Relaxed point defects in CsRbMg2P2 (P4/nmm)

Each is one defect in a periodic cell, named by the atoms that it adds and removes. Nearby atoms may have rearranged, and its site needn't be the most stable one. Unless it was free, the lattice is the bulk crystal's, which may come from another functional.

Cs in place of one P atom (Cs11Mg20P19Rb10, charge +4), loosely relaxed in r2SCAN+rVV10:
60
Lattice="-4.4906 -8.9812 0 -8.9812 4.4906 0 4.4906 0 -16.2795" pbc="T T T"
Rb -7.826 -3.403 -15.027
Rb 1.06 -3.319 -15.008
Rb -3.416 1.067 -15.009
Rb 1.155 1.161 -15.024
Rb -3.364 -3.369 -14.855
P -5.613 -5.616 -13.666
P -1.129 -5.608 -13.671
P -5.623 -1.129 -13.661
P -1.137 -1.118 -13.655
P -5.623 3.364 -13.686
Mg -1.127 -7.864 -12.312
Mg -3.371 -5.628 -12.272
Mg -5.634 -3.372 -12.282
Mg -1.118 -3.372 -12.271
Mg -7.867 -1.122 -12.311
Mg -3.385 -1.11 -12.272
Mg 1.125 -1.116 -12.301
Mg -5.628 1.129 -12.294
Mg -1.13 1.128 -12.3
Mg -3.383 3.363 -12.315
P -7.874 -3.37 -10.96
P -3.375 -7.861 -10.942
P -3.378 -3.372 -10.947
P 1.12 -3.364 -10.941
P -3.38 1.13 -10.942
Cs -1.139 -1.132 -9.471
Cs -1.1 -5.652 -9.387
Cs -5.657 -5.57 -9.4
Cs -5.667 -1.147 -9.397
Cs -5.579 3.402 -9.393
Cs -3.533 -7.858 -7.229
Cs -3.245 -3.368 -7.204
Cs -3.373 0.979 -7.207
Cs -7.865 1.263 -7.213
Cs -7.857 -3.38 -7.131
P -5.583 -5.6 -5.297
P -10.147 -1.14 -5.331
P -5.632 -1.098 -5.314
P -1.122 -1.124 -5.261
P -5.6 3.321 -5.319
Mg -7.823 -6.067 -4.37
Mg -10.596 -3.413 -4.44
Mg -7.902 -0.681 -4.397
Mg -5.202 -3.332 -4.337
Mg -5.5 -7.903 -3.909
Mg -1.235 -3.331 -3.918
Mg -3.329 -1.018 -3.915
Mg -7.9 3.244 -3.911
Mg -3.364 -5.607 -3.846
Mg -5.618 1.111 -3.848
P -12.222 -3.417 -2.545
P -3.476 -3.32 -2.541
P -7.917 0.991 -2.549
P -3.333 1.225 -2.54
Cs -8.066 -3.352 -2.144
Rb -5.417 -5.844 -0.883
Rb -1.128 -1.116 -0.946
Rb -5.38 -0.935 -0.872
Rb -10.397 -5.888 -0.838
Rb -10.365 -0.816 -0.825

Cs in place of one P atom (Cs11Mg20P19Rb10, charge -2, atomic moments summing to 0.5 μB), loosely relaxed in r2SCAN+rVV10:
60
Lattice="-4.4906 -8.9812 0 -8.9812 4.4906 0 4.4906 0 -16.2795" pbc="T T T"
Rb -3.379 -3.33 -15.254
Rb -7.863 -3.364 -15.24
Rb 1.1 -3.372 -15.238
Rb -3.357 1.141 -15.237
Rb 1.133 1.099 -15.241
P -5.579 -5.635 -13.875
P -1.166 -5.577 -13.871
P -5.588 -1.089 -13.853
P -5.645 3.345 -13.85
P -1.128 -1.116 -13.783
Mg -1.095 -7.85 -12.462
Mg -7.854 -5.577 -12.46
Mg -5.644 -3.366 -12.467
Mg -7.869 -1.148 -12.459
Mg -3.372 -5.606 -12.443
Mg -1.128 -3.37 -12.416
Mg -3.377 -1.115 -12.418
Mg 1.124 -1.118 -12.42
Mg -5.615 1.128 -12.431
Mg -1.126 1.139 -12.416
P -3.353 -7.856 -11.083
P -3.393 -3.359 -11.08
P 1.113 -3.376 -11.081
P -3.362 1.146 -11.078
Cs -7.849 -3.374 -9.658
Cs -5.455 -5.77 -9.267
Cs -1.281 -5.448 -9.279
Cs -1.126 -1.117 -9.336
Cs -5.466 -0.969 -9.297
Cs -5.761 3.229 -9.299
Cs -3.3 -7.885 -7.063
Cs -3.426 -3.343 -7.067
Cs -7.889 1.061 -7.058
Cs -3.338 1.187 -7.055
Cs -7.864 -3.365 -6.417
P -1.121 -1.122 -5.32
P -5.593 -5.629 -5.248
P -10.127 -1.106 -5.241
P -5.601 -1.097 -5.245
P -5.627 3.346 -5.241
Mg -5.598 -7.871 -3.956
Mg -1.139 -3.352 -3.956
Mg -3.356 -1.104 -3.961
Mg -7.87 3.353 -3.954
Mg -7.851 -5.654 -3.9
Mg -3.372 -5.611 -3.931
Mg -10.145 -3.373 -3.892
Mg -5.573 -3.359 -3.9
Mg -7.864 -1.079 -3.897
Mg -5.614 1.124 -3.927
P -7.856 -3.364 -2.571
P -3.381 -7.87 -2.546
P -3.359 -3.35 -2.548
P -7.872 1.134 -2.543
P -3.354 1.11 -2.546
Rb -10.102 -5.616 -1.119
Rb -5.615 -5.617 -1.115
Rb -10.116 -1.109 -1.111
Rb -5.608 -1.111 -1.09
Rb -1.123 -1.124 -1.106

Cs in place of one P atom (Cs11Mg20P19Rb10, charge +3, atomic moments summing to 0.2 μB), relaxed in r2SCAN+rVV10:
60
Lattice="-4.4906 -8.9812 0 -8.9812 4.4906 0 4.4906 0 -16.2795" pbc="T T T"
Rb -7.807 -3.389 -15.092
Rb 1.191 1.136 -15.07
Rb 1.029 -3.28 -14.992
Rb -3.398 1.035 -14.983
Rb -3.248 -3.376 -14.715
P -5.576 -5.619 -13.686
P -1.083 -5.622 -13.669
P -5.59 -1.137 -13.671
P -5.59 3.357 -13.705
P -1.098 -1.11 -13.645
Mg -1.087 -7.871 -12.314
Mg -3.335 -5.65 -12.273
Mg -5.612 -3.379 -12.29
Mg -7.829 -1.135 -12.308
Mg -3.353 -1.105 -12.256
Mg 1.16 -1.111 -12.293
Mg -5.599 1.126 -12.303
Mg -1.091 1.128 -12.299
Mg -3.348 3.365 -12.327
Mg -1.068 -3.379 -12.24
P -7.839 -3.379 -10.955
P -3.345 -3.379 -10.962
P -3.348 1.134 -10.953
P -3.337 -7.868 -10.939
P 1.16 -3.368 -10.941
Cs -5.613 -5.587 -9.366
Cs -1.123 -1.138 -9.386
Cs -1.09 -5.642 -9.339
Cs -5.614 -1.126 -9.35
Cs -5.569 3.377 -9.347
Cs -3.507 -7.882 -7.223
Cs -3.326 1.053 -7.155
Cs -7.861 1.207 -7.156
Cs -7.824 -3.389 -7.132
Cs -3.314 -3.358 -7.123
P -5.563 -5.628 -5.373
P -10.122 -1.13 -5.389
P -5.587 -1.088 -5.413
P -5.602 3.332 -5.351
P -1.103 -1.124 -5.297
Mg -10.492 -3.389 -4.45
Mg -7.841 -0.95 -4.295
Mg -7.804 -5.812 -4.236
Mg -5.523 -3.342 -4.171
Mg -5.544 -7.875 -3.975
Mg -3.374 -5.574 -3.95
Mg -1.184 -3.358 -3.987
Mg -3.354 -1.068 -4.003
Mg -5.609 1.099 -3.969
Mg -7.879 3.276 -3.947
P -3.25 -7.881 -2.593
P -3.469 -3.306 -2.639
P -7.92 0.958 -2.618
P -3.361 1.22 -2.595
Cs -8.767 -3.31 -1.606
Rb -1.138 -1.064 -1.056
Rb -5.478 -5.747 -1.023
Rb -5.449 -1.047 -1.032
Rb -10.456 -0.51 -0.791
Rb -5.967 2.827 -0.834

Cs in place of one P atom (Cs11Mg20P19Rb10, charge +1, atomic moments summing to 0.3 μB), relaxed in r2SCAN+rVV10:
60
Lattice="-4.4906 -8.9812 0 -8.9812 4.4906 0 4.4906 0 -16.2795" pbc="T T T"
Rb -7.8 -3.381 -15.14
Rb 1.034 -3.299 -15.072
Rb 1.214 1.122 -15.112
Rb -3.417 1.007 -14.997
Rb -3.13 -3.377 -14.651
P -5.559 -5.627 -13.686
P -5.575 -1.137 -13.671
P -5.575 3.355 -13.703
P -1.054 -5.635 -13.615
P -1.068 -1.104 -13.612
Mg -1.065 -7.877 -12.29
Mg -3.319 -5.661 -12.256
Mg -5.593 -3.385 -12.292
Mg -7.805 -1.141 -12.286
Mg 1.178 -1.112 -12.281
Mg -5.588 1.127 -12.299
Mg -1.072 1.127 -12.286
Mg -3.329 3.363 -12.321
Mg -1.033 -3.376 -12.197
Mg -3.335 -1.101 -12.234
P -3.333 -3.377 -10.955
P -3.321 -7.874 -10.924
P -7.811 -3.39 -10.94
P 1.188 -3.366 -10.92
P -3.337 1.137 -10.944
Cs -5.586 -5.612 -9.314
Cs -1.094 -5.628 -9.298
Cs -5.603 -1.104 -9.302
Cs -1.111 -1.128 -9.302
Cs -5.568 3.376 -9.291
Cs -3.435 -7.872 -7.127
Cs -7.804 -3.378 -7.088
Cs -3.43 -3.305 -7.08
Cs -3.348 1.118 -7.067
Cs -7.863 1.158 -7.084
P -10.199 -1.04 -5.594
P -5.599 -5.618 -5.417
P -5.638 -1.104 -5.395
P -1.119 -1.075 -5.358
P -5.622 3.368 -5.4
Mg -10.198 -3.275 -4.346
Mg -7.965 -1.162 -4.181
Mg -7.835 -5.614 -4.124
Mg -3.37 -5.562 -4.077
Mg -1.167 -3.347 -4.112
Mg -3.39 -1.082 -4.05
Mg -5.646 1.108 -4.053
Mg -5.588 -7.825 -4.02
Mg -5.697 -3.373 -3.995
Mg -7.848 3.37 -4.018
P -3.255 -7.841 -2.659
P -3.401 -3.306 -2.717
P -7.947 1.006 -2.712
P -3.389 1.213 -2.627
Cs -8.981 -3.511 -1.251
Rb -5.54 -1.125 -1.172
Rb -1.137 -1.067 -1.185
Rb -5.451 -5.728 -1.086
Rb -10.395 -0.532 -0.986
Rb -5.99 2.627 -0.877

Cs in place of one P atom (Cs11Mg20P19Rb10, charge -1, atomic moments summing to 0.3 μB), relaxed in r2SCAN+rVV10:
60
Lattice="-4.4906 -8.9812 0 -8.9812 4.4906 0 4.4906 0 -16.2795" pbc="T T T"
Rb 1.075 -3.372 -15.279
Rb -7.874 -3.349 -15.277
Rb -3.346 -3.341 -15.276
Rb -3.347 1.133 -15.29
Rb 1.094 1.121 -15.258
P -5.566 -1.068 -13.879
P -5.688 3.324 -13.904
P -5.609 -5.585 -13.812
P -1.158 -5.605 -13.813
P -1.134 -1.108 -13.767
Mg -3.441 3.372 -12.568
Mg -1.132 -7.91 -12.512
Mg -5.592 -3.296 -12.515
Mg -7.827 -1.127 -12.509
Mg -3.376 -5.601 -12.405
Mg -1.136 -3.371 -12.397
Mg -3.366 -1.085 -12.417
Mg 1.108 -1.135 -12.42
Mg -5.626 1.135 -12.444
Mg -1.122 1.154 -12.394
P -3.338 -7.868 -11.074
P 1.111 -3.403 -11.08
P -3.401 -3.343 -11.054
P -3.368 1.208 -11.083
Cs -7.8 -3.459 -9.694
Cs -1.124 -1.114 -9.352
Cs -1.255 -5.482 -9.281
Cs -5.451 -0.962 -9.296
Cs -5.791 3.189 -9.279
Cs -5.385 -5.818 -9.188
Cs -3.273 -7.911 -6.993
Cs -3.412 -3.328 -7.02
Cs -7.89 1.063 -7.008
Cs -3.353 1.188 -7.009
Cs -7.873 -3.352 -6.458
P -5.597 -5.623 -5.257
P -5.605 -1.094 -5.252
P -1.123 -1.119 -5.314
P -10.125 -1.105 -5.245
P -5.623 3.35 -5.238
Mg -3.361 -1.103 -3.952
Mg -5.602 -7.866 -3.95
Mg -7.851 -5.65 -3.892
Mg -3.374 -5.607 -3.931
Mg -10.142 -3.37 -3.884
Mg -5.576 -3.358 -3.901
Mg -1.14 -3.351 -3.946
Mg -7.862 -1.078 -3.891
Mg -5.613 1.127 -3.918
Mg -7.87 3.356 -3.942
P -7.855 -3.363 -2.568
P -3.365 -3.352 -2.552
P -3.381 -7.865 -2.547
P -7.87 1.136 -2.545
P -3.356 1.117 -2.541
Rb -10.107 -5.608 -1.104
Rb -5.615 -5.62 -1.105
Rb -10.117 -1.103 -1.121
Rb -5.603 -1.11 -1.1
Rb -1.13 -1.125 -1.119

Cs in place of one P atom (Cs11Mg20P19Rb10, charge -3, atomic moments summing to 0.3 μB), loosely relaxed in r2SCAN+rVV10:
60
Lattice="-4.4906 -8.9812 0 -8.9812 4.4906 0 4.4906 0 -16.2795" pbc="T T T"
Rb -7.861 -3.364 -15.213
Rb 1.091 -3.401 -15.239
Rb -3.382 -3.339 -15.236
Rb 1.136 1.107 -15.228
Rb -3.344 1.171 -15.236
P -5.589 -5.615 -13.86
P -1.155 -5.598 -13.859
P -5.56 -1.072 -13.9
P -5.675 3.33 -13.897
P -1.127 -1.115 -13.789
Mg -5.617 1.129 -12.454
Mg -1.074 -7.887 -12.401
Mg -3.372 -5.606 -12.441
Mg -7.897 -5.538 -12.41
Mg -1.114 -3.385 -12.411
Mg -5.667 -3.327 -12.402
Mg -7.825 -1.183 -12.413
Mg -3.375 -1.115 -12.425
Mg 1.122 -1.117 -12.426
Mg -1.138 1.154 -12.409
P -3.376 -7.855 -11.077
P -3.365 -3.358 -11.077
P 1.118 -3.372 -11.086
P -3.368 1.143 -11.085
Cs -7.855 -3.362 -9.6
Cs -1.124 -1.117 -9.352
Cs -5.456 -5.744 -9.275
Cs -1.278 -5.471 -9.286
Cs -5.468 -0.974 -9.332
Cs -5.761 3.231 -9.338
Cs -3.292 -7.902 -7.091
Cs -3.441 -3.325 -7.09
Cs -7.874 1.055 -7.083
Cs -3.35 1.196 -7.084
Cs -7.865 -3.367 -6.407
P -1.122 -1.122 -5.315
P -5.591 -5.633 -5.244
P -10.129 -1.107 -5.238
P -5.6 -1.094 -5.242
P -5.627 3.342 -5.234
Mg -5.596 -7.872 -3.961
Mg -1.141 -3.354 -3.966
Mg -3.359 -1.103 -3.968
Mg -7.869 3.35 -3.962
Mg -7.852 -5.656 -3.904
Mg -3.371 -5.613 -3.939
Mg -10.146 -3.376 -3.9
Mg -5.573 -3.357 -3.909
Mg -7.861 -1.079 -3.904
Mg -5.614 1.123 -3.932
P -7.854 -3.366 -2.567
P -3.361 -3.351 -2.555
P -3.38 -7.873 -2.544
P -7.872 1.134 -2.549
P -3.353 1.111 -2.544
Rb -10.102 -5.616 -1.109
Rb -5.615 -5.618 -1.104
Rb -10.113 -1.108 -1.12
Rb -5.609 -1.111 -1.082
Rb -1.127 -1.13 -1.112

Rb in place of one P atom (Cs10Mg20P19Rb11, charge +2), relaxed in r2SCAN+rVV10:
60
Lattice="-4.4906 -8.9812 0 -8.9812 4.4906 0 4.4906 0 -16.2795" pbc="T T T"
Rb -7.826 -3.391 -15.106
Rb 1.05 -3.308 -15.062
Rb -3.407 1.052 -15.053
Rb 1.169 1.145 -15.103
Rb -3.274 -3.371 -14.669
P -5.598 -5.618 -13.688
P -1.1 -5.621 -13.667
P -5.608 -1.129 -13.68
P -1.11 -1.111 -13.656
P -5.607 3.362 -13.71
Mg -1.106 -7.871 -12.313
Mg -3.354 -5.653 -12.269
Mg -5.635 -3.375 -12.281
Mg -7.846 -1.129 -12.308
Mg -3.366 -1.092 -12.258
Mg 1.142 -1.113 -12.305
Mg -5.614 1.13 -12.312
Mg -1.111 1.127 -12.307
Mg -3.366 3.363 -12.325
Mg -1.076 -3.373 -12.243
P -7.856 -3.377 -10.952
P -3.362 -3.373 -10.967
P -3.364 1.137 -10.952
P -3.357 -7.871 -10.943
P 1.146 -3.365 -10.941
Cs -5.612 -5.604 -9.342
Cs -1.113 -5.633 -9.322
Cs -5.621 -1.113 -9.331
Cs -1.126 -1.128 -9.349
Cs -5.593 3.369 -9.327
Cs -3.45 -7.887 -7.138
Cs -7.824 -3.383 -7.101
Cs -3.349 -3.341 -7.084
Cs -3.331 1.089 -7.099
Cs -7.875 1.158 -7.104
P -5.564 -5.633 -5.388
P -10.13 -1.107 -5.43
P -5.586 -1.098 -5.407
P -5.62 3.33 -5.397
P -1.106 -1.115 -5.306
Mg -10.275 -3.376 -4.328
Mg -7.825 -5.692 -4.171
Mg -7.853 -1.066 -4.198
Mg -5.609 -3.356 -4.097
Mg -5.56 -7.858 -3.99
Mg -3.361 -5.589 -4.005
Mg -1.159 -3.364 -4.011
Mg -3.364 -1.087 -4.011
Mg -5.611 1.106 -4.012
Mg -7.854 3.317 -3.985
P -12.192 -3.384 -2.599
P -3.448 -3.326 -2.644
P -7.904 0.995 -2.631
P -3.355 1.215 -2.61
Rb -8.581 -3.366 -1.446
Rb -5.442 -5.779 -1.057
Rb -1.133 -1.093 -1.107
Rb -5.427 -1.005 -1.068
Rb -10.422 -0.678 -0.936
Rb -5.948 2.935 -0.943

Rb in place of one P atom (Cs10Mg20P19Rb11, charge +4), loosely relaxed in r2SCAN+rVV10:
60
Lattice="-4.4906 -8.9812 0 -8.9812 4.4906 0 4.4906 0 -16.2795" pbc="T T T"
Rb -7.813 -3.411 -15.045
Rb 1.077 -3.328 -15.044
Rb -3.409 1.073 -15.043
Rb 1.165 1.167 -15.043
Rb -3.367 -3.368 -14.876
P -5.605 -5.618 -13.687
P -1.121 -5.607 -13.688
P -5.617 -1.129 -13.684
P -1.13 -1.12 -13.679
P -5.614 3.366 -13.707
Mg -1.119 -7.866 -12.329
Mg -3.365 -5.627 -12.289
Mg -5.627 -3.373 -12.297
Mg -1.109 -3.369 -12.292
Mg -7.859 -1.122 -12.328
Mg -3.377 -1.109 -12.294
Mg 1.132 -1.117 -12.325
Mg -5.62 1.129 -12.319
Mg -1.122 1.126 -12.321
Mg -3.374 3.361 -12.331
P -3.368 -7.862 -10.96
P -7.866 -3.371 -10.975
P -3.369 -3.37 -10.965
P 1.129 -3.364 -10.96
P -3.372 1.127 -10.962
Cs -1.119 -1.12 -9.498
Cs -1.091 -5.658 -9.422
Cs -5.645 -5.577 -9.421
Cs -5.659 -1.147 -9.422
Cs -5.574 3.399 -9.42
Cs -3.497 -7.866 -7.214
Cs -7.854 -3.374 -7.153
Cs -3.23 -3.368 -7.221
Cs -3.364 0.983 -7.212
Cs -7.86 1.253 -7.213
P -5.577 -5.602 -5.317
P -10.131 -1.142 -5.319
P -5.622 -1.093 -5.323
P -1.117 -1.127 -5.268
P -5.593 3.333 -5.324
Mg -7.819 -6.044 -4.371
Mg -10.528 -3.409 -4.37
Mg -5.183 -3.334 -4.37
Mg -7.888 -0.699 -4.373
Mg -5.505 -7.902 -3.921
Mg -3.363 -5.617 -3.861
Mg -1.222 -3.333 -3.921
Mg -3.323 -1.023 -3.923
Mg -5.608 1.12 -3.865
Mg -7.893 3.26 -3.923
P -7.898 1.003 -2.554
P -3.319 1.233 -2.553
P -12.228 -3.418 -2.548
P -3.48 -3.326 -2.549
Rb -7.862 -3.37 -2.152
Rb -1.118 -1.125 -0.957
Rb -5.383 -5.871 -0.878
Rb -10.36 -5.845 -0.874
Rb -10.329 -0.868 -0.874
Rb -5.353 -0.899 -0.87

Rb in place of one P atom (Cs10Mg20P19Rb11, charge -2, atomic moments summing to 0.7 μB), loosely relaxed in r2SCAN+rVV10:
60
Lattice="-4.4906 -8.9812 0 -8.9812 4.4906 0 4.4906 0 -16.2795" pbc="T T T"
Rb -7.862 -3.367 -15.215
Rb 1.102 -3.374 -15.22
Rb -3.383 -3.337 -15.236
Rb -3.359 1.14 -15.216
Rb 1.13 1.101 -15.224
P -5.589 -5.634 -13.845
P -1.159 -5.583 -13.846
P -5.596 -1.098 -13.822
P -1.128 -1.118 -13.757
P -5.641 3.352 -13.822
Mg -1.11 -7.846 -12.41
Mg -3.374 -5.609 -12.414
Mg -5.635 -3.373 -12.412
Mg -1.121 -3.373 -12.384
Mg -7.87 -1.137 -12.404
Mg -3.377 -1.126 -12.387
Mg 1.123 -1.111 -12.388
Mg -5.618 1.127 -12.401
Mg -1.134 1.137 -12.383
Mg -3.367 3.39 -12.402
P -3.372 -7.846 -11.04
P -3.373 -3.372 -11.04
P 1.119 -3.36 -11.039
P -3.371 1.123 -11.037
Rb -7.861 -3.365 -9.701
Cs -1.126 -1.12 -9.302
Cs -5.502 -1.01 -9.287
Cs -5.729 3.262 -9.288
Cs -5.505 -5.719 -9.238
Cs -1.233 -5.498 -9.247
Cs -3.322 -7.891 -7.071
Cs -3.41 -3.337 -7.071
Cs -7.886 1.08 -7.075
Cs -3.338 1.163 -7.076
Cs -7.86 -3.367 -6.546
P -5.598 -5.625 -5.279
P -10.117 -1.114 -5.277
P -5.606 -1.107 -5.281
P -1.118 -1.124 -5.332
P -5.617 3.353 -5.276
Mg -5.6 -7.871 -3.977
Mg -3.368 -5.614 -3.961
Mg -1.132 -3.358 -3.978
Mg -3.357 -1.111 -3.984
Mg -5.611 1.122 -3.961
Mg -7.864 3.355 -3.977
Mg -7.851 -5.65 -3.933
Mg -10.136 -3.372 -3.926
Mg -5.577 -3.363 -3.932
Mg -7.861 -1.087 -3.932
P -3.375 -7.869 -2.569
P -7.854 -3.366 -2.598
P -3.358 -3.356 -2.573
P -7.865 1.13 -2.569
P -3.357 1.109 -2.571
Rb -10.101 -5.617 -1.127
Rb -5.614 -5.619 -1.125
Rb -10.114 -1.114 -1.121
Rb -5.608 -1.115 -1.102
Rb -1.119 -1.124 -1.115

Rb in place of one P atom (Cs10Mg20P19Rb11, charge +3, atomic moments summing to 0.4 μB), relaxed in r2SCAN+rVV10:
60
Lattice="-4.4906 -8.9812 0 -8.9812 4.4906 0 4.4906 0 -16.2795" pbc="T T T"
Rb -7.826 -3.393 -15.076
Rb 1.172 1.142 -15.073
Rb 1.05 -3.301 -15.026
Rb -3.408 1.048 -15.017
Rb -3.287 -3.371 -14.761
P -5.593 -5.617 -13.69
P -1.102 -5.618 -13.678
P -5.605 -1.133 -13.68
P -1.113 -1.115 -13.661
P -5.605 3.361 -13.707
Mg -1.106 -7.869 -12.317
Mg -3.351 -5.644 -12.28
Mg -5.624 -3.376 -12.292
Mg -1.086 -3.375 -12.259
Mg -7.846 -1.13 -12.315
Mg -3.365 -1.104 -12.269
Mg 1.143 -1.114 -12.304
Mg -5.612 1.128 -12.309
Mg -1.108 1.127 -12.31
Mg -3.364 3.364 -12.328
P -7.854 -3.375 -10.96
P -3.359 -3.375 -10.965
P -3.361 1.133 -10.956
P -3.356 -7.866 -10.946
P 1.143 -3.368 -10.946
Cs -5.621 -5.593 -9.368
Cs -5.626 -1.122 -9.355
Cs -1.127 -1.134 -9.39
Cs -5.584 3.378 -9.355
Cs -1.103 -5.639 -9.346
Cs -3.494 -7.877 -7.2
Cs -7.864 1.207 -7.154
Cs -7.826 -3.385 -7.13
Cs -3.31 -3.351 -7.123
Cs -3.335 1.045 -7.149
P -5.563 -5.621 -5.35
P -10.116 -1.121 -5.385
P -5.593 -1.098 -5.379
P -5.596 3.331 -5.355
P -1.101 -1.117 -5.282
Mg -10.439 -3.387 -4.41
Mg -7.85 -0.934 -4.265
Mg -7.809 -5.827 -4.23
Mg -5.486 -3.345 -4.155
Mg -5.534 -7.873 -3.958
Mg -1.175 -3.352 -3.973
Mg -3.347 -1.068 -3.982
Mg -5.606 1.104 -3.953
Mg -3.359 -5.582 -3.945
Mg -7.866 3.288 -3.949
P -12.192 -3.391 -2.576
P -3.451 -3.316 -2.612
P -7.907 0.982 -2.602
P -3.347 1.219 -2.583
Rb -8.629 -3.353 -1.638
Rb -5.446 -5.774 -1
Rb -1.131 -1.09 -1.037
Rb -5.423 -1.008 -1.003
Rb -10.424 -0.66 -0.855
Rb -5.954 2.932 -0.867

Rb in place of one P atom (Cs10Mg20P19Rb11, charge +1, atomic moments summing to 0.4 μB), relaxed in r2SCAN+rVV10:
60
Lattice="-4.4906 -8.9812 0 -8.9812 4.4906 0 4.4906 0 -16.2795" pbc="T T T"
Rb -7.828 -3.387 -15.11
Rb 0.979 -3.302 -15.078
Rb 1.186 1.149 -15.114
Rb -3.388 1.033 -15.046
Rb -3.202 -3.392 -14.701
P -5.588 -5.627 -13.679
P -5.6 -1.131 -13.675
P -5.601 3.359 -13.704
P -1.08 -5.636 -13.6
P -1.095 -1.104 -13.605
Mg -1.091 -7.875 -12.285
Mg -3.34 -5.655 -12.251
Mg -5.615 -3.381 -12.286
Mg -7.83 -1.135 -12.283
Mg 1.152 -1.112 -12.281
Mg -5.61 1.128 -12.309
Mg -1.098 1.125 -12.282
Mg -3.355 3.36 -12.318
Mg -1.066 -3.374 -12.208
Mg -3.358 -1.101 -12.246
P -3.345 -7.872 -10.915
P -7.831 -3.389 -10.935
P -3.36 -3.375 -10.945
P 1.163 -3.365 -10.919
P -3.363 1.137 -10.939
Cs -5.602 -5.612 -9.312
Cs -1.107 -5.632 -9.301
Cs -5.613 -1.108 -9.303
Cs -1.125 -1.129 -9.312
Cs -5.586 3.371 -9.295
Cs -3.439 -7.874 -7.119
Cs -7.801 -3.392 -7.093
Cs -3.399 -3.327 -7.07
Cs -7.874 1.148 -7.104
Cs -3.337 1.105 -7.068
P -10.165 -1.075 -5.539
P -5.593 -5.611 -5.375
P -5.616 -1.126 -5.403
P -1.1 -1.09 -5.352
P -5.627 3.313 -5.438
Mg -10.177 -3.351 -4.363
Mg -7.915 -1.142 -4.204
Mg -7.855 -5.633 -4.121
Mg -3.347 -5.581 -4.051
Mg -1.146 -3.358 -4.084
Mg -5.625 1.085 -4.051
Mg -5.57 -7.838 -4.01
Mg -5.663 -3.366 -3.992
Mg -3.367 -1.095 -4.047
Mg -7.836 3.341 -4.028
P -12.172 -3.377 -2.651
P -3.382 -3.318 -2.712
P -7.914 0.995 -2.682
P -3.362 1.188 -2.647
Rb -8.852 -3.313 -1.342
Rb -1.123 -1.082 -1.166
Rb -5.415 -5.77 -1.061
Rb -5.46 -1.073 -1.111
Rb -10.423 -0.562 -0.951
Rb -5.911 2.841 -0.976

Rb in place of one P atom (Cs10Mg20P19Rb11, charge -1, atomic moments summing to 0.9 μB), loosely relaxed in r2SCAN+rVV10:
60
Lattice="-4.4906 -8.9812 0 -8.9812 4.4906 0 4.4906 0 -16.2795" pbc="T T T"
Rb -3.381 -3.336 -15.259
Rb -7.861 -3.367 -15.241
Rb 1.105 -3.373 -15.244
Rb -3.36 1.138 -15.243
Rb 1.132 1.101 -15.246
P -5.589 -5.632 -13.855
P -1.157 -5.584 -13.856
P -5.599 -1.101 -13.828
P -1.127 -1.117 -13.774
P -5.635 3.355 -13.825
Mg -1.11 -7.844 -12.443
Mg -3.373 -5.609 -12.449
Mg -5.632 -3.373 -12.445
Mg -1.127 -3.372 -12.424
Mg -7.874 -1.135 -12.438
Mg -3.375 -1.123 -12.425
Mg 1.123 -1.113 -12.425
Mg -5.617 1.127 -12.441
Mg -1.127 1.137 -12.42
Mg -3.36 3.388 -12.434
P -3.359 -7.852 -11.059
P -3.383 -3.366 -11.061
P 1.112 -3.368 -11.06
P -3.366 1.131 -11.057
Rb -7.862 -3.363 -9.722
Cs -1.124 -1.119 -9.37
Cs -5.476 -0.991 -9.362
Cs -5.758 3.24 -9.362
Cs -5.476 -5.753 -9.318
Cs -1.259 -5.468 -9.327
Cs -3.305 -7.895 -6.995
Cs -3.427 -3.334 -6.995
Cs -7.885 1.068 -6.991
Cs -3.34 1.175 -6.992
Cs -7.863 -3.367 -6.522
P -5.596 -5.625 -5.26
P -10.12 -1.114 -5.255
P -5.605 -1.105 -5.258
P -1.118 -1.124 -5.312
P -5.619 3.35 -5.255
Mg -5.6 -7.87 -3.94
Mg -7.851 -5.646 -3.899
Mg -3.369 -5.614 -3.923
Mg -10.134 -3.373 -3.892
Mg -5.582 -3.363 -3.899
Mg -1.133 -3.358 -3.942
Mg -7.862 -1.091 -3.896
Mg -3.357 -1.111 -3.945
Mg -5.612 1.122 -3.922
Mg -7.865 3.355 -3.939
P -3.376 -7.869 -2.55
P -7.855 -3.367 -2.577
P -3.36 -3.356 -2.554
P -7.867 1.129 -2.55
P -3.357 1.111 -2.553
Rb -10.102 -5.616 -1.109
Rb -5.613 -5.618 -1.108
Rb -10.114 -1.115 -1.1
Rb -5.609 -1.116 -1.083
Rb -1.12 -1.124 -1.097
